Relaxed crystal structures

Rb2Ge4O9 (P63/m), relaxed in r2SCAN0:
{"group": "P6_3/m", "cell": {"a": 6.938, "c": 10.069}, "sites": [["Rb", "4f", "1/3", "2/3", 0.0559], ["Ge", "2b", 0, 0, 0], ["Ge", "6h", 0.3608, 0.2295, 0.25], ["O", "6h", 0.4877, 0.0659, 0.25], ["O", "12i", 0.2296, 0.2168, 0.104]]}

Cs2Ge4O9 (P212121), relaxed in r2SCAN0:
{"group": "P2_12_12_1", "cell": {"a": 10.129, "b": 13.061, "c": 7.514}, "sites": [["Cs", "4a", 0.2914, 0.3939, 0.6837], ["Cs", "4a", 0.4468, 0.0964, 0.7343], ["Ge", "4a", 0.456, 0.22, 0.2532], ["Ge", "4a", 0.1747, 0.1823, 0.028], ["Ge", "4a", 0.0484, 0.0437, 0.7432], ["Ge", "4a", 0.6582, 0.3259, 0.5614], ["O", "4a", 0.4261, 0.3641, 0.2472], ["O", "4a", 0.3395, 0.204, 0.0643], ["O", "4a", 0.5035, 0.079, 0.2714], ["O", "4a", 0.5754, 0.2327, 0.4462], ["O", "4a", 0.5986, 0.2227, 0.0909], ["O", "4a", 0.3222, 0.2058, 0.4266], ["O", "4a", 0.1293, 0.0555, 0.5375], ["O", "4a", 0.1665, 0.0682, 0.9077], ["O", "4a", 0.0867, 0.1616, 0.2267]]}

Cs4Re2O9 (P4/n), relaxed in r2SCAN0:
{"group": "P4/n", "origin": 2, "cell": {"a": 9.212, "c": 9.94}, "sites": [["Cs", "8g", 0.0408, 0.9403, 0.3049], ["Re", "2a", 0.25, 0.75, 0], ["Re", "2c", 0.25, 0.25, 0.4902], ["O", "8g", 0.3602, 0.853, 0.1007], ["O", "8g", 0.4369, 0.2865, 0.4443], ["O", "2c", 0.25, 0.25, 0.6654]]}

Cs4Re2O9 (P21), relaxed in r2SCAN:
{"group": "P2_1", "cell": {"a": 6.846, "b": 11.64, "c": 8.503, "beta": 93.86}, "sites": [["Cs", "2a", 0.2283, 0.416, 0.469], ["Cs", "2a", 0.7319, 0.5747, 0.0837], ["Cs", "2a", 0.2853, 0.7208, 0.7944], ["Cs", "2a", 0.7748, 0.2787, 0.7709], ["Re", "2a", 0.245, 0.3895, 1.0215], ["Re", "2a", 0.7407, 0.5829, 0.5502], ["O", "2a", 0.2897, 0.287, 0.181], ["O", "2a", 0.2627, 0.5379, 1.0754], ["O", "2a", 0.5057, 0.3765, -0.0139], ["O", "2a", -0.0165, 0.3793, 0.057], ["O", "2a", 0.1863, 0.3529, 0.8172], ["O", "2a", 0.726, 0.5391, 0.7414], ["O", "2a", 0.742, 0.4585, 0.4378], ["O", "2a", 0.9557, 0.6576, 0.5243], ["O", "2a", 0.5369, 0.6639, 0.489]]}

Rb4Re2O9 (P21), relaxed in r2SCAN0:
{"group": "P2_1", "cell": {"a": 7.107, "b": 10.631, "c": 7.924, "beta": 98.06}, "sites": [["Rb", "2a", 0.1463, 0.416, 0.5241], ["Rb", "2a", 0.6796, 0.5667, 0.1325], ["Rb", "2a", 0.3091, 0.7398, 0.7256], ["Rb", "2a", 0.7265, 0.288, 0.8113], ["Re", "2a", 0.212, 0.3713, 0.0648], ["Re", "2a", 0.7261, 0.608, 0.6009], ["O", "2a", 0.2875, 0.2838, 0.2714], ["O", "2a", 0.2633, 0.5308, 0.0804], ["O", "2a", 0.44, 0.3182, 1.0161], ["O", "2a", 0.9824, 0.3737, 0.136], ["O", "2a", 0.1096, 0.3269, 0.8577], ["O", "2a", 0.6495, 0.5506, 0.7841], ["O", "2a", 0.7386, 0.4631, 0.4998], ["O", "2a", 0.9607, 0.6506, 0.5925], ["O", "2a", 0.5574, 0.6796, 0.4523]]}

Rb4Re2O9 (C2/c), relaxed in r2SCAN0:
{"group": "C2/c", "cell": {"a": 6.254, "b": 10.745, "c": 16.573, "beta": 92.73}, "sites": [["Rb", "4a", 0, 0, 0], ["Rb", "4e", 0, -0.0002, 0.25], ["Rb", "8f", 0.0037, 0.3343, 0.1341], ["Re", "8f", 0.0073, 0.3319, 0.661], ["O", "4e", 0, 0.5408, 0.25], ["O", "8f", 0.0345, 0.1872, 0.8847], ["O", "8f", 0.1956, 0.2656, 0.7422], ["O", "8f", 0.199, 0.4014, 0.6039], ["O", "8f", 0.2266, 0.4061, 0.8765]]}

Rb4Re2O9 (C2), relaxed in r2SCAN:
{"group": "C2", "cell": {"a": 6.229, "b": 10.699, "c": 8.577, "beta": 93.17}, "sites": [["Rb", "2a", 0, 0.0008, 0], ["Rb", "2b", 0, 0, 0.5], ["Rb", "4c", 0.0031, 0.3344, 0.2807], ["Re", "4c", 0.009, 0.6679, 0.3262], ["O", "2b", 0, 0.539, 0.5], ["O", "4c", 0.0322, 0.8145, 0.7646], ["O", "4c", 0.1981, 0.7357, 0.4864], ["O", "4c", 0.2054, 0.5962, 0.2185], ["O", "4c", 0.2284, 0.5926, 0.7493]]}

Rb4Re2O9 (P1), relaxed in r2SCAN:
{"group": "P1", "cell": {"a": 6.273, "b": 6.232, "c": 9.722, "alpha": 71.06, "beta": 89.43, "gamma": 59.57}, "sites": [["Rb", "1a", 0, 0, 0], ["Rb", "1a", 0.6152, 0.8065, 0.7937], ["Rb", "1a", 0.7128, 0.5233, 0.2181], ["Rb", "1a", 0.1164, 0.6874, 0.47], ["Re", "1a", 0.3055, 0.438, 0.8479], ["Re", "1a", 0.3647, 0.2189, 0.1766], ["O", "1a", 0.4644, 0.0718, 0.0133], ["O", "1a", 0.2826, 0.4541, 0.262], ["O", "1a", 0.0909, 0.7856, 0.759], ["O", "1a", 0.46, 0.4741, 0.9987], ["O", "1a", 0.0725, 0.453, 0.0265], ["O", "1a", 0.5405, 0.3739, 0.7409], ["O", "1a", 0.2681, 0.0078, 0.2822], ["O", "1a", 0.6941, 0.0211, 0.2483], ["O", "1a", 0.1329, 0.3327, 0.7745]]}

Rb4Re2O9 (P1), relaxed in r2SCAN0:
{"group": "P1", "cell": {"a": 6.247, "b": 6.216, "c": 9.669, "alpha": 71.03, "beta": 89.42, "gamma": 59.63}, "sites": [["Rb", "1a", 0, 0, 0], ["Rb", "1a", 0.6154, 0.8046, 0.7961], ["Rb", "1a", 0.7126, 0.5252, 0.2161], ["Rb", "1a", 0.1175, 0.6888, 0.469], ["Re", "1a", 0.3042, 0.4369, 0.8488], ["Re", "1a", 0.3664, 0.2189, 0.1765], ["O", "1a", 0.4642, 0.0721, 0.0135], ["O", "1a", 0.2819, 0.452, 0.2616], ["O", "1a", 0.0939, 0.7817, 0.7609], ["O", "1a", 0.4592, 0.4714, 1], ["O", "1a", 0.0752, 0.4505, 0.0264], ["O", "1a", 0.5387, 0.3723, 0.7433], ["O", "1a", 0.2709, 0.0084, 0.2807], ["O", "1a", 0.6929, 0.0238, 0.2476], ["O", "1a", 0.1322, 0.334, 0.7753]]}

Rb4Re2O9 (P21), relaxed in r2SCAN0:
{"group": "P2_1", "cell": {"a": 6.229, "b": 18.082, "c": 6.201, "beta": 120.26}, "sites": [["Rb", "2a", 0.7271, 0.995, 0.3418], ["Rb", "2a", 0.0787, 0.8953, 0.0115], ["Rb", "2a", 1.0416, 0.1009, 0.0116], ["Rb", "2a", 0.6931, 0.2297, 0.3439], ["Re", "2a", 0.4164, 0.9194, 0.6785], ["Re", "2a", 0.3739, 0.0824, 0.6779], ["O", "2a", 0.2707, 0.0014, 0.4228], ["O", "2a", 0.55, 0.1246, 0.9691], ["O", "2a", 0.5167, 0.8756, 0.9636], ["O", "2a", 0.6594, 0.9945, 0.8164], ["O", "2a", 0.26, 0.0077, 0.8074], ["O", "2a", 0.5523, 0.8669, 0.5466], ["O", "2a", 0.1022, 0.1337, 0.5328], ["O", "2a", 0.5343, 0.1177, 0.5347], ["O", "2a", 0.1136, 0.8834, 0.521]]}

Rb4Re2O9 (C2), no spin, relaxed in r2SCAN0:
{"group": "C2", "cell": {"a": 18.422, "b": 10.603, "c": 8.486, "beta": 91.97}, "sites": [["Rb", "2a", 0, 0, 0], ["Rb", "2b", 0, 0.0217, 0.5], ["Rb", "4c", 0.0064, 0.3455, 0.7519], ["Rb", "4c", 0.1654, 0.8602, 0.7583], ["Rb", "4c", 0.1643, 0.5213, 0.0017], ["Rb", "4c", 0.1667, 0.5073, 0.4967], ["Rb", "4c", 0.1699, 0.8359, 0.2405], ["Re", "4c", 0.0047, 0.6798, 0.8266], ["Re", "4c", 0.1616, 0.1825, 0.9244], ["Re", "4c", 0.1714, 0.1781, 0.5775], ["O", "2a", 0, 0.5511, 0], ["O", "4c", 0.008, 0.8268, 0.2624], ["O", "4c", 0.0663, 0.7468, 0.9897], ["O", "4c", 0.0722, 0.6016, 0.2525], ["O", "4c", 0.0738, 0.6106, 0.7231], ["O", "4c", 0.094, 0.2568, 0.0256], ["O", "4c", 0.0951, 0.2568, 0.4968], ["O", "4c", 0.0993, 0.1162, 0.7589], ["O", "4c", 0.1595, 0.0315, 0.4874], ["O", "4c", 0.1687, 0.3103, 0.75], ["O", "4c", 0.1696, 0.0355, 0.0144], ["O", "4c", 0.2324, 0.1098, 0.7415], ["O", "4c", 0.241, 0.2479, 0.4759], ["O", "4c", 0.24, 0.2537, 0.0048]]}
